Relaxed crystal structures

BaCaCoN2 (C2/m), relaxed in r2SCAN:
{"group": "C2/m", "cell": {"a": 12.261, "b": 4.959, "c": 8.224, "beta": 130.26}, "sites": [["Ba", "4i", 0.0839, 0, 0.3607], ["Ca", "4i", 0.3094, 0, 0.1632], ["Co", "4i", 0.3733, 0, 0.8794], ["N", "4i", 0.1929, 0, 0.7877], ["N", "4i", 0.4878, 0, 0.8111]]}

Cs4Co2W2N7 (P-1), relaxed in r2SCAN:
{"group": "P-1", "cell": {"a": 6.065, "b": 6.066, "c": 10.393, "alpha": 84.74, "beta": 89.81, "gamma": 60.6}, "sites": [["Cs", "2i", 0.3279, 0.342, 0.5985], ["Cs", "2i", 0.3299, 0.3333, 0.9416], ["Co", "2i", 0.3411, 0.3343, 0.2545], ["W", "2i", 0.0057, 0.9952, 0.185], ["N", "1a", 0, 0, 0], ["N", "2i", 0.1652, 0.6694, 0.2707], ["N", "2i", 0.1716, 0.1653, 0.2285], ["N", "2i", 0.323, 0.8343, 0.7628]]}

K4Co2W2N7 (P-1), relaxed in r2SCAN:
{"group": "P-1", "cell": {"a": 5.868, "b": 9.691, "c": 10.105, "alpha": 78.65, "beta": 89.41, "gamma": 108.67}, "sites": [["K", "2i", 0.0395, 0.6007, 0.1306], ["K", "2i", 0.2683, 0.0254, 0.0949], ["K", "2i", 0.2886, 0.0929, 0.42], ["K", "2i", 0.3964, 0.4322, 0.3466], ["Co", "2i", 0.1783, 0.7535, 0.4368], ["Co", "2i", 0.4299, 0.3677, 0.035], ["W", "2i", 0.1591, 0.7932, 0.7814], ["W", "2i", 0.3133, 0.1958, 0.7438], ["N", "2i", 0.0177, 0.2138, 0.6939], ["N", "2i", 0.127, 0.8002, 0.5957], ["N", "2i", 0.1345, 0.3152, 0.1299], ["N", "2i", 0.2662, 0.9915, 0.8178], ["N", "2i", 0.3708, 0.6967, 0.8434], ["N", "2i", 0.4119, 0.3043, 0.8733], ["N", "2i", 0.4601, 0.7209, 0.4066]]}

Rb4Co2W2N7 (P-1), relaxed in r2SCAN:
{"group": "P-1", "cell": {"a": 10.03, "b": 5.898, "c": 13.304, "alpha": 75.41, "beta": 59.28, "gamma": 104.58}, "sites": [["Rb", "2i", 0.0357, 0.3145, 0.9143], ["Rb", "2i", 0.2305, 0.2169, 0.3321], ["Rb", "2i", 0.2649, 0.8367, 0.1406], ["Rb", "2i", 0.4705, 0.6826, 0.6025], ["Co", "2i", 0.1923, 0.5974, 0.5398], ["Co", "2i", 0.3188, 0.4589, 0.9656], ["W", "2i", 0.1023, 0.948, 0.7156], ["W", "2i", 0.4251, 0.0738, 0.7849], ["N", "2i", 0.1131, 0.2813, 0.6679], ["N", "2i", 0.1187, 0.2854, 0.136], ["N", "2i", 0.1482, 0.8526, 0.5821], ["N", "2i", 0.2637, 0.9454, 0.7505], ["N", "2i", 0.3529, 0.2437, 0.8838], ["N", "2i", 0.3538, 0.687, 0.3708], ["N", "2i", 0.4497, 0.8089, 0.8724]]}

Cs4Co2Mo2N7 (P-1), relaxed in r2SCAN:
{"group": "P-1", "cell": {"a": 10.449, "b": 6.051, "c": 13.663, "alpha": 77.71, "beta": 58.62, "gamma": 107.41}, "sites": [["Cs", "2i", 0.0368, 0.3166, 0.9048], ["Cs", "2i", 0.2347, 0.2021, 0.344], ["Cs", "2i", 0.2645, 0.8047, 0.157], ["Cs", "2i", 0.4649, 0.6855, 0.5938], ["Co", "2i", 0.1949, 0.5883, 0.5295], ["Co", "2i", 0.307, 0.418, 0.9705], ["Mo", "2i", 0.0934, 0.9443, 0.7135], ["Mo", "2i", 0.4066, 0.0565, 0.7882], ["N", "2i", 0.1243, 0.7723, 0.6154], ["N", "2i", 0.1364, 0.2401, 0.1394], ["N", "2i", 0.1388, 0.2656, 0.6219], ["N", "2i", 0.2481, 0.9828, 0.7538], ["N", "2i", 0.3683, 0.764, 0.3586], ["N", "2i", 0.3688, 0.7506, 0.8902], ["N", "2i", 0.3771, 0.2516, 0.8774]]}

Cs3CoFeWN4 (P-1), relaxed in r2SCAN:
{"group": "P-1", "cell": {"a": 7.337, "b": 8.055, "c": 11.101, "alpha": 60.73, "beta": 78.05, "gamma": 110.06}, "sites": [["W", "2i", -0.0408, 0.0199, 0.2477], ["Co", "2i", 0.1985, 0.1031, 0.9371], ["N", "2i", 0.2186, 0.1558, 0.0752], ["N", "2i", 0.2883, 0.0942, 0.7782], ["Fe", "2i", 0.002, 0.1736, 0.4448], ["N", "2i", -0.0395, 0.2351, 0.2727], ["N", "2i", 0.0682, 0.2264, 0.5772], ["Cs", "2i", 0.6637, 0.3475, 0.0842], ["Cs", "2i", 0.6094, 0.3706, 0.4232], ["Cs", "2i", 0.7452, 0.2761, 0.7622]]}

K3Co2TaN4 (P-1), relaxed in r2SCAN:
{"group": "P-1", "cell": {"a": 6.723, "b": 8.235, "c": 10.431, "alpha": 52.62, "beta": 77.43, "gamma": 105.16}, "sites": [["Ta", "2i", 0.0296, 0.0223, 0.2343], ["Co", "2i", 0.1657, 0.1566, 0.8965], ["N", "2i", 0.2913, 0.2717, 0.9737], ["N", "2i", 0.2443, 0.2429, 0.6861], ["Co", "2i", 0.9192, 0.1033, 0.4611], ["N", "2i", 0.8893, 0.1832, 0.2725], ["N", "2i", 0.8335, 0.1381, 0.6091], ["K", "2i", 0.6796, 0.3361, 0.053], ["K", "2i", 0.5707, 0.2953, 0.4226], ["K", "2i", 0.7222, 0.3876, 0.6734]]}

Cs3CoFeWN4 (P1), relaxed in r2SCAN:
{"group": "P1", "cell": {"a": 7.33, "b": 8.705, "c": 10.83, "alpha": 53.12, "beta": 76.51, "gamma": 104.6}, "sites": [["W", "1a", 0.0292, 0.0136, 0.238], ["W", "1a", 0.943, 0.9777, 0.771], ["Co", "1a", 0.1391, 0.1532, 0.8988], ["Fe", "1a", 0.8322, 0.8394, 0.1106], ["N", "1a", 0.2516, 0.2371, 0.9951], ["N", "1a", 0.7186, 0.752, 0.0143], ["N", "1a", 0.169, 0.23, 0.6948], ["N", "1a", 0.8015, 0.7573, 0.3183], ["Fe", "1a", 0.9008, 0.0874, 0.4685], ["Co", "1a", 0.0749, 0.9063, 0.5377], ["N", "1a", 0.8954, 0.1536, 0.2752], ["N", "1a", 0.0767, 0.8411, 0.73], ["N", "1a", 0.8041, 0.0955, 0.6367], ["N", "1a", 0.1687, 0.898, 0.3716], ["Cs", "1a", 0.6648, 0.3399, 0.0665], ["Cs", "1a", 0.3062, 0.6534, 0.942], ["Cs", "1a", 0.5397, 0.2796, 0.4523], ["Cs", "1a", 0.425, 0.7064, 0.5619], ["Cs", "1a", 0.7267, 0.3727, 0.7042], ["Cs", "1a", 0.2355, 0.6168, 0.3103]]}

Cs3Co2NbN4 (P-1), relaxed in r2SCAN:
{"group": "P-1", "cell": {"a": 7.276, "b": 8.749, "c": 10.646, "alpha": 53.55, "beta": 79.27, "gamma": 106.87}, "sites": [["Nb", "2i", 0.0218, 0.0163, 0.2386], ["Co", "2i", 0.1531, 0.1441, 0.9058], ["N", "2i", 0.2614, 0.246, 0.9914], ["N", "2i", 0.2295, 0.2262, 0.7005], ["Co", "2i", 0.9287, 0.0981, 0.4609], ["N", "2i", 0.8993, 0.1689, 0.2776], ["N", "2i", 0.8552, 0.134, 0.6036], ["Cs", "2i", 0.6819, 0.3391, 0.0487], ["Cs", "2i", 0.5689, 0.2945, 0.4189], ["Cs", "2i", 0.7253, 0.3721, 0.6872]]}

Cs8Co3MnW2Re2N14 (P1), relaxed in r2SCAN:
{"group": "P1", "cell": {"a": 6.129, "b": 10.308, "c": 10.546, "alpha": 79.94, "beta": 89.89, "gamma": 106.79}, "sites": [["Cs", "1a", 0.0352, 0.5761, 0.1576], ["Cs", "1a", 0.982, 0.4252, 0.8586], ["Cs", "1a", 0.2288, 0.9379, 0.0959], ["Cs", "1a", 0.7901, 0.0628, 0.9254], ["Cs", "1a", 0.28, 0.0353, 0.4169], ["Cs", "1a", 0.7416, 0.9607, 0.609], ["Cs", "1a", 0.4627, 0.4148, 0.3575], ["Cs", "1a", 0.5579, 0.5871, 0.6707], ["Mn", "1a", 0.1027, 0.6829, 0.4768], ["Co", "1a", 0.9056, 0.2967, 0.5444], ["Co", "1a", 0.4045, 0.2717, 0.052], ["Co", "1a", 0.6197, 0.7304, 0.9678], ["W", "1a", 0.1622, 0.807, 0.7896], ["W", "1a", 0.8622, 0.1953, 0.2336], ["Re", "1a", 0.3598, 0.1999, 0.7252], ["Re", "1a", 0.661, 0.8046, 0.2939], ["N", "1a", 0.1507, 0.2661, 0.6375], ["N", "1a", 0.8547, 0.7278, 0.3843], ["N", "1a", 0.137, 0.7299, 0.6438], ["N", "1a", 0.8998, 0.278, 0.3784], ["N", "1a", 0.1344, 0.2513, 0.1383], ["N", "1a", 0.8845, 0.7461, 0.8808], ["N", "1a", 0.2656, 0.0054, 0.7459], ["N", "1a", 0.7568, 0.9986, 0.2827], ["N", "1a", 0.3591, 0.7375, 0.8944], ["N", "1a", 0.6588, 0.2616, 0.1323], ["N", "1a", 0.3825, 0.2489, 0.8808], ["N", "1a", 0.6514, 0.7646, 0.1352], ["N", "1a", 0.3794, 0.7316, 0.3712], ["N", "1a", 0.6366, 0.2668, 0.6395]]}

Cs8Co3FeW3ReN14 (P1), relaxed in r2SCAN:
{"group": "P1", "cell": {"a": 6.115, "b": 10.458, "c": 10.553, "alpha": 79.55, "beta": 89.91, "gamma": 106.58}, "sites": [["Cs", "1a", 0.0352, 0.5761, 0.1576], ["Cs", "1a", 0.9616, 0.4201, 0.8542], ["Cs", "1a", 0.2122, 0.9413, 0.0961], ["Cs", "1a", 0.7701, 0.0549, 0.911], ["Cs", "1a", 0.2844, 0.0564, 0.411], ["Cs", "1a", 0.7265, 0.9415, 0.5939], ["Cs", "1a", 0.4573, 0.4191, 0.3503], ["Cs", "1a", 0.5362, 0.5789, 0.6528], ["Fe", "1a", 0.1011, 0.7171, 0.4632], ["Co", "1a", 0.883, 0.2734, 0.5436], ["Co", "1a", 0.3948, 0.2747, 0.0476], ["Co", "1a", 0.6113, 0.7197, 0.9621], ["W", "1a", 0.155, 0.8073, 0.7828], ["W", "1a", 0.8483, 0.1899, 0.2231], ["Re", "1a", 0.3435, 0.1941, 0.7255], ["W", "1a", 0.6437, 0.8006, 0.2814], ["N", "1a", 0.1299, 0.2581, 0.6405], ["N", "1a", 0.8449, 0.7265, 0.3756], ["N", "1a", 0.1215, 0.7467, 0.6293], ["N", "1a", 0.8726, 0.2456, 0.3807], ["N", "1a", 0.1299, 0.2554, 0.1363], ["N", "1a", 0.8757, 0.7362, 0.8753], ["N", "1a", 0.2497, 0.0007, 0.7539], ["N", "1a", 0.7425, 0.9955, 0.2487], ["N", "1a", 0.3677, 0.7355, 0.8712], ["N", "1a", 0.6526, 0.2692, 0.1277], ["N", "1a", 0.3715, 0.2427, 0.8802], ["N", "1a", 0.6172, 0.7365, 0.1274], ["N", "1a", 0.3621, 0.7323, 0.368], ["N", "1a", 0.6155, 0.2586, 0.6358]]}

Cs3KCo2W2N7 (Cmcm), relaxed in r2SCAN:
{"group": "Cmcm", "cell": {"a": 6.047, "b": 10.566, "c": 19.229}, "sites": [["Cs", "4c", 0, 0.1572, 0.25], ["Cs", "8f", 0, 0.1628, 0.0471], ["K", "4c", 0, 0.4852, 0.25], ["Co", "8f", 0, 0.4946, 0.1013], ["W", "8f", 0, 0.1706, 0.6511], ["N", "4c", 0, 0.8476, 0.25], ["N", "8f", 0, 0.3388, 0.6255], ["N", "16h", 0.2471, 0.0935, 0.6139]]}

Cs4Co2VReN7 (P-1), relaxed in r2SCAN:
{"group": "P-1", "cell": {"a": 5.965, "b": 10.342, "c": 10.448, "alpha": 81.27, "beta": 90.08, "gamma": 107.25}, "sites": [["Cs", "2i", 0.0392, 0.5722, 0.1556], ["Cs", "2i", 0.2173, 0.9345, 0.0836], ["Cs", "2i", 0.2781, 0.0581, 0.3951], ["Cs", "2i", 0.4597, 0.4208, 0.3456], ["Co", "2i", 0.1148, 0.7264, 0.4734], ["Co", "2i", 0.3819, 0.2745, 0.0385], ["V", "2i", 0.157, 0.803, 0.7855], ["Re", "2i", 0.3423, 0.1863, 0.7171], ["N", "2i", 0.1237, 0.2418, 0.6244], ["N", "2i", 0.1247, 0.7291, 0.6419], ["N", "2i", 0.1128, 0.2618, 0.1199], ["N", "2i", 0.2539, -0.0026, 0.7536], ["N", "2i", 0.3701, 0.7434, 0.8771], ["N", "2i", 0.3727, 0.2585, 0.8675], ["N", "2i", 0.3815, 0.7474, 0.3747]]}

K3Co2TaN4 (P-1), relaxed in PBEsol:
{"group": "P-1", "cell": {"a": 6.664, "b": 8.231, "c": 10.378, "alpha": 52.19, "beta": 78.29, "gamma": 105.47}, "sites": [["Ta", "2i", 0.026, 0.0208, 0.2357], ["Co", "2i", 0.1692, 0.1558, 0.8974], ["N", "2i", 0.2913, 0.2694, 0.9764], ["N", "2i", 0.2516, 0.2406, 0.688], ["Co", "2i", 0.9215, 0.1077, 0.4577], ["N", "2i", 0.8895, 0.1861, 0.2696], ["N", "2i", 0.8426, 0.1475, 0.6017], ["K", "2i", 0.6812, 0.34, 0.0489], ["K", "2i", 0.5695, 0.2965, 0.4196], ["K", "2i", 0.723, 0.3834, 0.675]]}
